Relaxed surfaces of CaTiO3 (R3c)

Miller indices refer to the conventional cell with roughly a = 5.4 Å, c = 13.4 Å. A slab's termination, or an adsorbate's site, needn't be the most stable one. Unless it was free, the lattice is the bulk crystal's, which may come from another functional.

A (11-20) slab (8 Ca, 24 O and 8 Ti atoms), relaxed in r2SCAN with the first 16 atoms held:
40
Lattice="5.445 0 0 0.0476 7.6834 0 0 0 26.2689" pbc="T T F"
O 5.466 5.771 11.399
Ti 0.141 0.099 11.779
Ca 2.972 2.087 11.779
Ti 0.165 3.941 11.779
Ca 2.995 5.929 11.779
O 5.442 1.929 12.159
O 3.917 4.101 12.931
O 1.596 7.403 12.958
O 1.194 4.101 13.338
O 4.319 7.403 13.311
O 2.72 1.929 14.11
Ti 2.863 0.099 14.49
Ca 0.249 2.087 14.49
Ti 2.887 3.941 14.49
Ca 0.273 5.929 14.49
O 2.743 5.771 14.87
O 4.686 4.002 8.019
O 4.605 0.043 8.184
O 2.619 1.992 8.607
Ca 0.3 2.049 9.037
Ti 3.216 3.844 8.956
Ti 3.097 0.118 9.051
O 2.713 5.808 9.058
Ca 0.336 5.872 9.1
O 1.157 0.222 10.207
O 4.158 3.488 10.437
O 1.436 3.678 10.444
O 3.836 0.236 10.704
O 1.113 0.236 15.565
O 1.435 3.488 15.832
O 4.158 3.678 15.825
O 3.879 0.222 16.062
Ti 0.374 0.118 17.218
Ca 3.023 2.049 17.232
O 5.436 5.808 17.211
Ca 3.059 5.872 17.169
Ti 0.494 3.844 17.312
O 5.342 1.992 17.662
O 1.883 0.043 18.084
O 1.963 4.002 18.25

A (02-21) slab (10 Ca, 30 O and 10 Ti atoms), relaxed in r2SCAN with the first 20 atoms held:
50
Lattice="5.4211 0 0 -2.7106 9.0474 0 0 0 26.3149" pbc="T T F"
O 1.559 2.822 10.978
Ti 0 1.822 11.27
O 3.889 0.471 11.486
O 3.091 4.934 11.832
Ca 0 5.23 11.869
O 1.152 0.357 12.134
Ti 0 8.405 12.426
O 1.532 7.054 12.642
O -0.38 2.469 12.989
Ca 2.711 2.765 13.025
O -1.152 6.94 13.29
Ti 2.711 5.94 13.582
O 1.179 4.589 13.798
O 3.091 0.004 14.145
Ca 0 0.3 14.181
O 3.863 4.475 14.446
Ti 0 3.475 14.738
O 1.532 2.124 14.954
O 2.33 6.587 15.301
Ca 0 6.882 15.337
O -0.38 1.365 7.107
O -1.185 7.841 7.937
Ti -2.667 8.988 8.001
Ca 0.017 3.235 8.314
O 2.29 3.203 8.506
O 1.326 8.08 8.713
O -1.215 5.243 9.044
Ti -0.112 6.769 9.036
Ca 2.758 1.147 9.523
O 0.482 0.764 9.58
O 1.359 5.567 9.738
Ti 2.726 4.273 9.884
O 4.269 2.878 10.303
O -0.488 7.365 10.691
Ca 2.613 7.602 10.73
O 4.305 2.061 15.69
Ti 2.703 1.04 15.911
O -1.534 8.695 16.163
Ca 2.757 4.508 16.449
O 0.453 4.248 16.455
O 1.069 8.52 16.708
Ti 2.648 7.661 17.199
O -1.173 6.328 17.477
O 2.38 1.626 17.635
Ca 0.044 1.866 17.74
Ti 0.113 5.132 18.052
O 1.643 6.128 18.121
Ca -0.22 8.569 18.519
O -2.487 8.704 18.654
O -0.318 3.739 18.994

A (01-15) slab (10 Ca, 30 O and 10 Ti atoms), relaxed in r2SCAN with the first 18 atoms held:
50
Lattice="5.4211 0 0 2.7106 9.0043 0 0 0 26.484" pbc="T T F"
Ca 2.711 7.566 11.094
Ti 2.711 4.237 11.572
O 6.953 5.672 11.83
O 0.38 0.864 12.005
O 4.269 5.1 12.156
Ca 2.711 1.024 12.255
Ti 5.421 6.699 12.734
O 6.6 8.134 12.992
O 2.33 3.326 13.166
O 3.863 7.562 13.318
Ca 5.421 3.486 13.417
Ti 5.421 0.157 13.895
O 4.243 1.592 14.154
O 5.801 5.788 14.328
O 1.559 1.02 14.479
Ca 2.711 5.949 14.579
Ti 2.711 2.619 15.057
O 3.889 4.054 15.315
O 2.79 4.533 7.039
Ca 0.223 0.387 7.653
O 3.967 7.35 7.96
Ti 2.801 5.905 8.075
O 2.258 0.722 8.377
O 6.528 6.596 8.439
O 5.166 2.352 8.558
Ca 2.889 2.869 8.621
Ti 5.551 8.113 9.027
O 4.545 0.002 9.614
O 3.184 5.059 9.66
Ca 5.478 5.051 10.028
Ti 5.34 1.815 10.358
O 1.281 3.15 10.577
O 5.02 7.542 10.652
O 3.868 2.649 10.93
O 7.737 8.297 15.419
O 1.126 3.436 15.544
Ca 5.43 8.205 15.759
Ti 5.409 4.981 16.405
O 4.202 6.441 16.477
O 3.083 1.746 16.681
Ca 5.414 1.696 16.741
O 6.988 5.928 16.815
Ti 2.765 7.301 17.643
O 3.987 8.951 17.612
O 5.078 3.909 17.766
O 6.833 8.655 18.069
Ti 2.728 0.801 18.316
Ca 2.836 4.228 18.399
O 3.054 6.393 19.03
O 2.534 2.195 19.317

A (10-14) slab (16 Ca, 48 O and 16 Ti atoms), relaxed in r2SCAN with the first 32 atoms held:
80
Lattice="9.4035 0 0 3.1529 8.8591 0 0 0 25.9098" pbc="T T F"
Ca 1.693 1.195 11.547
Ca 4.832 3.409 11.547
Ca 7.971 5.624 11.547
Ca 11.11 7.839 11.547
Ti 4.769 0.048 11.643
Ti 7.909 2.263 11.643
Ti 1.644 4.477 11.643
Ti 4.783 6.692 11.643
O 6.483 0.792 11.798
O 9.184 3.628 11.798
O 3.358 5.221 11.798
O 6.059 8.057 11.798
O 2.211 3.002 12.955
O 6.709 3.291 12.955
O 8.489 7.432 12.955
O 3.584 7.721 12.955
O 4.227 1.075 13.337
O 8.695 1.407 13.337
O 10.506 5.505 13.337
O 5.569 5.837 13.337
Ca 6.381 1.185 14.269
Ca 9.52 3.4 14.269
Ca 3.256 5.614 14.269
Ca 6.395 7.829 14.269
Ti 0.054 0.038 14.365
Ti 3.193 2.253 14.365
Ti 6.332 4.468 14.365
Ti 9.471 6.682 14.365
O 1.768 0.782 14.52
O 4.469 3.618 14.52
O 8.046 5.212 14.52
O 10.747 8.048 14.52
O 8.79 7.694 7.554
O 6.825 3.388 7.662
Ca 6.521 1.019 7.817
O 8.84 1.35 7.889
O 4.236 1.201 7.951
O 10.483 5.316 7.998
O 5.324 5.978 8.036
Ca 9.034 3.579 8.399
Ca 6.683 7.788 8.445
Ti 6.174 4.585 8.791
Ti 9.535 6.642 8.752
Ca 3.159 5.625 8.914
Ti 9.425 0.231 9.091
O 1.873 0.744 9.134
Ti 3.348 2.107 9.115
O 7.943 5.47 9.129
O 11.058 7.933 9.056
O 4.377 3.681 9.21
O 1.94 3.333 10.242
O 7 3.024 10.343
O 3.85 7.42 10.283
O 8.324 7.833 10.303
O 9.005 1.022 10.73
O 3.935 1.493 10.783
O 5.802 5.455 10.793
O 10.285 5.887 10.77
O 2.072 3.508 15.747
O 3.795 7.417 15.726
O 8.305 7.886 15.702
O 6.68 2.855 15.767
O 5.758 5.504 16.212
O 8.859 1.241 16.373
O 3.81 1.452 16.446
O 10.047 5.897 16.681
Ca 4.747 3.597 16.852
Ca 11.214 7.912 17.021
Ti 4.653 0.001 17.093
Ca 7.787 5.601 17.059
Ti 7.465 2.136 17.215
Ti 1.784 4.518 17.233
Ti 4.63 6.841 17.243
Ca 1.53 1.286 17.252
O 3.442 5.343 17.625
O 6.336 0.648 17.732
O 6.518 7.708 17.713
O 7.482 3.596 18.16
O 3.83 8.108 18.193
O 1.345 3.264 18.335

A (10-14) slab (24 Ca, 72 O and 24 Ti atoms), relaxed in r2SCAN with the first 48 atoms held:
120
Lattice="9.4035 0 0 0.0276 13.2887 0 0 0 25.9098" pbc="T T F"
Ca 1.693 1.195 11.547
Ca 4.832 3.409 11.547
Ca 7.971 5.624 11.547
Ca 1.707 7.839 11.547
Ca 4.846 10.054 11.547
Ca 7.985 12.269 11.547
Ti 4.769 0.048 11.643
Ti 7.909 2.263 11.643
Ti 1.644 4.477 11.643
Ti 4.783 6.692 11.643
Ti 7.922 8.907 11.643
Ti 1.658 11.122 11.643
O 6.483 0.792 11.798
O 9.184 3.628 11.798
O 3.358 5.221 11.798
O 6.059 8.057 11.798
O 0.233 9.651 11.798
O 2.934 12.487 11.798
O 2.211 3.002 12.955
O 6.709 3.291 12.955
O 8.489 7.432 12.955
O 3.584 7.721 12.955
O 5.364 11.862 12.955
O 0.459 12.15 12.955
O 4.227 1.075 13.337
O 8.695 1.407 13.337
O 1.102 5.505 13.337
O 5.569 5.837 13.337
O 7.38 9.934 13.337
O 2.444 10.267 13.337
Ca 6.381 1.185 14.269
Ca 0.117 3.4 14.269
Ca 3.256 5.614 14.269
Ca 6.395 7.829 14.269
Ca 0.13 10.044 14.269
Ca 3.27 12.259 14.269
Ti 0.054 0.038 14.365
Ti 3.193 2.253 14.365
Ti 6.332 4.468 14.365
Ti 0.068 6.682 14.365
Ti 3.207 8.897 14.365
Ti 6.346 11.112 14.365
O 1.768 0.782 14.52
O 4.469 3.618 14.52
O 8.046 5.212 14.52
O 1.343 8.048 14.52
O 4.921 9.641 14.52
O 7.621 12.477 14.52
O 6.927 3.529 7.612
O 8.782 7.623 7.568
O 8.773 1.358 7.922
O 7.412 10.067 7.938
O 1.123 5.28 7.98
O 5.333 6.017 8.031
O 2.39 10.303 8.005
O 4.238 0.918 8.092
Ca 0.191 9.589 8.325
Ca 6.472 1.486 8.378
Ca 6.682 7.814 8.441
Ca 9.115 3.566 8.462
Ti 6.218 4.665 8.778
Ti 0.152 6.564 8.759
Ca 3.149 12.257 8.935
Ca 3.171 5.567 8.999
O 1.658 7.92 9.042
O 4.966 9.745 8.991
Ti 9.347 0.222 9.092
O 1.772 0.808 9.097
Ti 3.343 2.081 9.081
O 4.459 3.564 9.061
Ti 3.16 9.09 9.053
Ti 6.518 11.002 9.081
O 7.622 12.564 9.109
O 7.98 5.465 9.168
O 0.792 11.785 10.128
O 7.005 2.914 10.235
O 1.995 3.34 10.18
O 3.883 7.47 10.237
O 8.352 7.929 10.213
O 5.084 12.208 10.21
O 9.001 0.98 10.73
O 3.928 1.465 10.733
O 5.779 5.419 10.736
O 0.896 5.88 10.705
O 2.766 9.936 10.67
O 7.081 10.374 10.717
O 7.048 2.967 15.584
O 1.947 3.414 15.621
O 4.032 7.381 15.574
O 8.289 7.848 15.589
O 0.657 11.798 15.622
O 5.219 12.321 15.568
O 8.951 1.026 16.207
O 3.898 1.425 16.19
O 2.65 9.833 16.154
O 7.034 10.271 16.235
O 5.813 5.287 16.326
O 0.708 5.939 16.304
Ca 7.926 5.689 16.883
Ti 7.866 2.246 16.976
Ca 4.511 3.415 16.971
Ca 1.839 7.852 16.963
Ti 7.895 8.878 16.999
Ca 1.753 1.029 17.104
Ti 4.609 6.708 17.149
Ca 4.72 10.012 17.132
Ti 1.399 11.184 17.148
Ti 4.778 13.106 17.127
Ti 1.569 4.266 17.168
Ca 7.813 12.355 17.178
O 3.228 5.411 17.305
O 3.042 12.316 17.276
O 6.457 1.209 17.549
O 8.998 3.663 17.52
O 0.194 9.504 17.503
O 6.655 7.706 17.654
O 3.915 8.018 18.117
O 5.673 11.955 18.129
O 2.33 3.028 18.17
O 0.497 12.29 18.174
